Relaxed crystal structures

RbU2Se6 (Immm), relaxed in r2SCAN:
{"group": "Immm", "cell": {"a": 4.122, "b": 5.539, "c": 22.682}, "sites": [["Rb", "2d", 0.5, 0, 0.5], ["U", "4i", 0, 0, 0.1812], ["Se", "4j", 0.5, 0, 0.2708], ["Se", "8l", 0, 0.2585, 0.3908]]}

RbCuUS3 (Cmcm), relaxed in r2SCAN:
{"group": "Cmcm", "cell": {"a": 4.037, "b": 14.5, "c": 10.36}, "sites": [["U", "4a", 0, 0, 0], ["Cu", "4c", 0, 0.4653, 0.25], ["Rb", "4c", 0, 0.7419, 0.25], ["S", "4c", 0, 0.056, 0.25], ["S", "8f", 0, 0.3821, 0.0617]]}

Rb2LiUH6 (Fm-3m), relaxed in r2SCAN:
{"group": "Fm-3m", "cell": {"a": 8.863}, "sites": [["U", "4a", 0, 0, 0], ["Li", "4b", 0.5, 0.5, 0.5], ["Rb", "8c", 0.25, 0.25, 0.25], ["H", "24e", 0.2583, 0, 0]]}

Rb2LiLaH6 (Fm-3m), no spin, relaxed in r2SCAN:
{"group": "Fm-3m", "cell": {"a": 9.011}, "sites": [["La", "4a", 0, 0, 0], ["Li", "4b", 0.5, 0.5, 0.5], ["Rb", "8c", 0.25, 0.25, 0.25], ["H", "24e", 0.26, 0, 0]]}

RbUBe4P4 (P4/mmm), relaxed in r2SCAN:
{"group": "P4/mmm", "cell": {"a": 3.632, "c": 12.913}, "sites": [["U", "1a", 0, 0, 0], ["Rb", "1d", 0.5, 0.5, 0.5], ["Be", "4i", 0, 0.5, 0.2303], ["P", "2h", 0.5, 0.5, 0.122], ["P", "2g", 0, 0, 0.3203]]}

RbLaBe4P4 (P4/mmm), no spin, relaxed in r2SCAN:
{"group": "P4/mmm", "cell": {"a": 3.687, "c": 12.994}, "sites": [["La", "1a", 0, 0, 0], ["Rb", "1d", 0.5, 0.5, 0.5], ["Be", "4i", 0, 0.5, 0.2341], ["P", "2h", 0.5, 0.5, 0.129], ["P", "2g", 0, 0, 0.3225]]}

RbUN2 (Imma), relaxed in r2SCAN:
{"group": "Imma", "cell": {"a": 4.402, "b": 6.569, "c": 11.074}, "sites": [["Rb", "4e", 0, 0.25, 0.3766], ["U", "4e", 0, 0.25, 0.8762], ["N", "4a", 0, 0, 0], ["N", "4e", 0, 0.25, 0.6755]]}

RbPaN2 (Imma), no spin, relaxed in r2SCAN:
{"group": "Imma", "cell": {"a": 4.508, "b": 6.693, "c": 11.196}, "sites": [["Rb", "4e", 0, 0.25, 0.3841], ["Pa", "4e", 0, 0.25, 0.8759], ["N", "4a", 0, 0, 0], ["N", "4e", 0, 0.25, 0.6736]]}

RbAgUS3 (Cmcm), relaxed in r2SCAN:
{"group": "Cmcm", "cell": {"a": 4.116, "b": 14.63, "c": 10.57}, "sites": [["U", "4a", 0, 0, 0], ["Ag", "4c", 0, 0.4535, 0.25], ["Rb", "4c", 0, 0.7396, 0.25], ["S", "4c", 0, 0.0569, 0.25], ["S", "8f", 0, 0.3779, 0.0407]]}

RbUBe4As4 (P4/mmm), relaxed in r2SCAN:
{"group": "P4/mmm", "cell": {"a": 3.734, "c": 13.455}, "sites": [["U", "1a", 0, 0, 0], ["Rb", "1d", 0.5, 0.5, 0.5], ["Be", "4i", 0, 0.5, 0.2333], ["As", "2h", 0.5, 0.5, 0.1226], ["As", "2g", 0, 0, 0.3261]]}
